Relaxed point defects in ZnGa2GeN4 (Pmn21)

Each is one defect in a periodic cell, named by the atoms that it adds and removes. Nearby atoms may have rearranged, and its site needn't be the most stable one. Unless it was free, the lattice is the bulk crystal's, which may come from another functional.

Ge in place of one Ga atom (Ga39Ge21N80Zn20, charge +1), relaxed in r2SCAN:
160
Lattice="12.7903 0 0 6.3952 -5.4794 -10.3716 6.3952 10.9588 -5.1858" pbc="T T T"
N 15.989 4.633 -14.994
N 22.385 4.635 -14.999
N 12.796 4.476 -14.841
N 19.186 4.472 -14.84
Ga 11.199 1.826 -12.963
Ga 14.388 1.815 -12.964
Ga 17.591 1.82 -12.963
Ga 20.782 1.822 -12.965
Ge 12.806 4.527 -12.974
Ge 19.188 4.539 -12.967
Zn 15.994 4.556 -12.966
Zn 22.383 4.577 -12.963
N 12.792 0.849 -12.405
N 19.187 0.846 -12.405
N 19.179 6.325 -12.405
N 12.837 6.353 -12.422
N 11.291 3.671 -12.315
N 14.31 3.654 -12.314
N 17.674 3.657 -12.315
N 20.698 3.653 -12.317
N 15.944 6.516 -12.261
N 9.597 1.014 -12.245
N 15.989 1.009 -12.244
N 22.391 6.488 -12.246
Zn 12.796 -4.58 -10.371
Zn 19.169 -4.584 -10.375
Ge 9.61 -4.55 -10.365
Ge 15.985 -4.541 -10.373
Ga 7.997 -1.797 -10.372
Ga 11.19 -1.813 -10.375
Ga 14.392 -1.817 -10.371
Ga 17.574 -1.816 -10.378
Ge 9.593 0.948 -10.373
Zn 12.79 0.906 -10.369
Ge 15.988 0.943 -10.371
Zn 19.184 0.911 -10.372
Ga 11.187 3.665 -10.366
Ga 14.392 3.658 -10.365
Ga 17.589 3.661 -10.368
Ga 20.788 3.664 -10.37
Ge 9.593 6.419 -10.37
Ge 15.98 6.423 -10.35
Zn 19.189 6.38 -10.364
Zn 12.783 6.38 -10.34
N 9.591 -0.843 -9.809
N 15.988 -0.842 -9.812
N 9.593 4.637 -9.811
N 15.99 4.64 -9.822
N 8.086 -3.648 -9.662
N 11.104 -3.646 -9.721
N 14.478 -3.649 -9.723
N 17.501 -3.647 -9.721
N 12.789 -1.006 -9.653
N 19.182 -1.01 -9.654
N 8.08 1.832 -9.724
N 11.103 1.834 -9.724
N 14.477 1.832 -9.722
N 17.5 1.832 -9.72
N 12.792 4.476 -9.655
N 19.187 4.474 -9.652
N 11.106 7.309 -9.726
N 14.471 7.307 -9.719
N 17.495 7.308 -9.733
N 20.874 7.31 -9.725
Ge 7.991 -3.656 -7.773
Ga 14.387 -3.656 -7.779
Ga 11.213 -3.646 -7.785
Ga 17.573 -3.64 -7.784
Ge 6.375 -0.935 -7.79
Zn 9.61 -0.89 -7.779
Ge 12.793 -0.936 -7.782
Zn 15.979 -0.894 -7.776
Ga 7.992 1.825 -7.779
Ga 11.194 1.821 -7.777
Ga 14.384 1.822 -7.775
Ga 17.591 1.819 -7.775
Ge 12.791 4.538 -7.776
Ge 19.187 4.538 -7.778
Zn 9.594 4.579 -7.771
Zn 15.992 4.578 -7.771
Ga 7.991 7.296 -7.778
Ga 11.195 7.297 -7.774
Ga 14.382 7.296 -7.762
Ga 17.592 7.297 -7.776
N 6.405 0.833 -7.216
N 12.79 0.845 -7.22
N 12.789 6.322 -7.216
N 19.185 6.324 -7.22
N 7.9 -1.88 -7.144
N 4.883 -1.826 -7.126
N 11.278 -1.829 -7.129
N 14.3 -1.829 -7.129
N 9.588 1.001 -7.06
N 15.989 1.009 -7.057
N 7.907 3.649 -7.129
N 11.28 3.648 -7.129
N 17.677 3.647 -7.129
N 14.304 3.652 -7.131
N 9.593 6.488 -7.06
N 15.99 6.487 -7.06
N 7.909 9.129 -7.132
N 11.279 9.13 -7.131
N 14.304 9.13 -7.132
N 17.676 9.129 -7.133
Ga 4.79 -1.817 -5.176
Ga 8.003 -1.823 -5.158
Ga 11.192 -1.816 -5.182
Ga 14.396 -1.818 -5.182
Zn 6.395 0.901 -5.175
Ge 9.591 0.942 -5.185
Zn 12.791 0.898 -5.183
Ge 15.989 0.941 -5.185
Ga 4.793 3.658 -5.181
Ga 7.997 3.659 -5.182
Ga 11.188 3.656 -5.182
Ga 14.394 3.658 -5.184
Zn 6.395 6.378 -5.18
Ge 9.594 6.416 -5.187
Zn 12.79 6.376 -5.175
Ge 15.99 6.417 -5.184
Ga 8 9.13 -5.191
Ga 11.193 9.131 -5.186
Ga 14.395 9.137 -5.184
Ga 17.58 9.136 -5.187
N 9.592 -0.848 -4.633
N 15.99 -0.843 -4.622
N 9.594 4.633 -4.627
N 15.988 4.633 -4.625
N 6.4 -1.012 -4.471
N 12.792 -1.009 -4.464
N 4.709 1.827 -4.532
N 8.081 1.827 -4.536
N 11.104 1.824 -4.536
N 14.477 1.827 -4.535
N 6.395 4.471 -4.466
N 12.792 4.466 -4.463
N 8.083 7.308 -4.537
N 11.104 7.307 -4.536
N 14.479 7.308 -4.539
N 17.501 7.312 -4.536
Zn 3.199 -0.898 -2.586
Ge 6.396 -0.941 -2.592
Zn 9.596 -0.899 -2.587
Ge 12.793 -0.941 -2.591
Ga 4.798 1.823 -2.587
Ga 7.987 1.822 -2.59
Ga 11.193 1.82 -2.591
Ga 14.381 1.821 -2.595
Ge 6.393 4.542 -2.595
Ge 12.788 4.54 -2.592
Zn 3.195 4.581 -2.59
Zn 9.587 4.578 -2.591
N 6.392 0.844 -2.034
N 12.792 0.846 -2.025
N 3.188 1.016 -1.856
N 9.591 1.009 -1.873
N 14.299 3.645 -1.933
N 4.881 3.653 -1.943
N 7.902 3.651 -1.944
N 11.277 3.65 -1.946

Ga in place of one Ge atom (Ga41Ge19N80Zn20, charge -1), relaxed in r2SCAN:
160
Lattice="12.7903 0 0 6.3952 -5.4794 -10.3716 6.3952 10.9588 -5.1858" pbc="T T T"
N 15.988 4.632 -14.999
N 22.382 4.632 -14.999
N 12.79 4.468 -14.84
N 19.185 4.471 -14.838
Ga 11.194 1.818 -12.962
Ga 14.384 1.818 -12.961
Ga 17.592 1.817 -12.964
Ga 20.777 1.817 -12.964
Ge 12.791 4.544 -12.966
Ge 19.186 4.54 -12.964
Zn 15.989 4.571 -12.96
Zn 22.384 4.571 -12.96
N 12.789 0.841 -12.408
N 19.184 0.845 -12.419
N 12.791 6.32 -12.408
N 19.186 6.325 -12.407
N 11.282 3.646 -12.317
N 14.3 3.646 -12.317
N 17.677 3.647 -12.317
N 20.695 3.647 -12.317
N 9.591 1.008 -12.248
N 15.987 1.007 -12.248
N 15.995 6.469 -12.248
N 22.377 6.469 -12.248
Zn 12.789 -4.577 -10.369
Zn 19.185 -4.573 -10.364
Ge 9.589 -4.537 -10.369
Ge 15.991 -4.537 -10.369
Ga 7.979 -1.814 -10.37
Ga 11.183 -1.818 -10.37
Ga 14.396 -1.818 -10.37
Ga 17.6 -1.816 -10.371
Ge 9.588 0.939 -10.37
Zn 12.788 0.901 -10.369
Ge 15.99 0.939 -10.369
Zn 19.184 0.885 -10.363
Ga 11.187 3.661 -10.371
Ga 14.394 3.66 -10.371
Ga 17.583 3.659 -10.369
Ga 20.788 3.659 -10.369
Ge 9.596 6.419 -10.376
Zn 12.792 6.391 -10.373
Ge 15.987 6.419 -10.376
Zn 19.187 6.388 -10.369
N 9.594 -0.844 -9.82
N 15.987 -0.845 -9.82
N 9.594 4.635 -9.813
N 15.987 4.635 -9.813
N 8.082 -3.654 -9.724
N 14.476 -3.651 -9.723
N 17.498 -3.654 -9.724
N 11.105 -3.65 -9.723
N 12.79 -1.009 -9.656
N 19.185 -1.003 -9.712
N 8.084 1.836 -9.727
N 11.104 1.831 -9.725
N 14.474 1.83 -9.725
N 17.495 1.836 -9.726
N 12.791 4.474 -9.654
N 19.186 4.478 -9.654
N 11.103 7.305 -9.716
N 14.481 7.305 -9.717
N 17.499 7.312 -9.725
N 20.876 7.312 -9.726
Ga 11.192 -3.657 -7.775
Ga 14.39 -3.658 -7.776
Ga 7.994 -3.64 -7.769
Ga 17.588 -3.64 -7.768
Ga 6.395 -0.93 -7.785
Zn 9.572 -0.908 -7.775
Ge 12.79 -0.942 -7.782
Zn 16.007 -0.911 -7.774
Ga 7.97 1.822 -7.772
Ga 11.19 1.821 -7.778
Ga 14.388 1.82 -7.777
Ga 17.61 1.822 -7.772
Ge 12.791 4.541 -7.78
Ge 19.186 4.545 -7.778
Zn 9.596 4.585 -7.777
Zn 15.987 4.584 -7.777
Ga 7.992 7.302 -7.78
Ga 11.196 7.301 -7.779
Ga 14.387 7.301 -7.779
Ga 17.59 7.301 -7.78
N 12.789 0.845 -7.225
N 6.395 0.903 -7.205
N 12.791 6.325 -7.218
N 19.186 6.332 -7.22
N 4.843 -1.852 -7.117
N 7.948 -1.851 -7.117
N 11.282 -1.828 -7.132
N 14.297 -1.828 -7.132
N 9.592 1.015 -7.063
N 15.988 1.015 -7.063
N 7.914 3.67 -7.133
N 11.28 3.653 -7.132
N 14.301 3.653 -7.132
N 17.667 3.671 -7.133
N 9.593 6.493 -7.059
N 15.988 6.492 -7.059
N 7.908 9.131 -7.13
N 11.283 9.129 -7.128
N 14.302 9.129 -7.129
N 17.676 9.13 -7.129
Ga 4.795 -1.822 -5.208
Ga 8.002 -1.821 -5.208
Ga 11.185 -1.815 -5.188
Ga 14.401 -1.814 -5.188
Zn 6.396 0.898 -5.205
Ge 9.592 0.938 -5.191
Zn 12.79 0.895 -5.187
Ge 15.99 0.938 -5.191
Ga 4.791 3.655 -5.189
Ga 7.996 3.655 -5.189
Ga 11.186 3.657 -5.184
Ga 14.39 3.656 -5.184
Zn 6.394 6.378 -5.182
Ge 9.591 6.418 -5.188
Zn 12.788 6.38 -5.179
Ge 15.987 6.418 -5.188
Ga 7.997 9.138 -5.184
Ga 11.188 9.14 -5.186
Ga 14.392 9.14 -5.187
Ga 17.582 9.137 -5.184
N 9.598 -0.841 -4.618
N 15.989 -0.841 -4.618
N 9.591 4.635 -4.63
N 15.987 4.634 -4.63
N 6.398 -1.011 -4.467
N 12.793 -1.012 -4.467
N 4.704 1.832 -4.532
N 8.087 1.831 -4.532
N 11.106 1.827 -4.542
N 14.475 1.826 -4.543
N 6.394 4.47 -4.468
N 12.789 4.471 -4.471
N 8.081 7.307 -4.537
N 11.101 7.31 -4.54
N 14.478 7.31 -4.54
N 17.498 7.307 -4.536
Zn 3.203 -0.9 -2.589
Ge 6.397 -0.94 -2.602
Zn 9.593 -0.9 -2.589
Ge 12.792 -0.94 -2.594
Ga 4.799 1.818 -2.592
Ga 7.991 1.817 -2.592
Ga 11.193 1.818 -2.595
Ga 14.387 1.817 -2.595
Ge 6.392 4.535 -2.595
Ge 12.787 4.534 -2.592
Zn 3.192 4.575 -2.59
Zn 9.588 4.575 -2.59
N 6.395 0.844 -2.033
N 12.79 0.844 -2.036
N 11.27 3.645 -1.96
N 14.304 3.644 -1.959
N 3.198 1.007 -1.872
N 9.592 1.007 -1.871
N 4.881 3.649 -1.946
N 7.902 3.648 -1.945
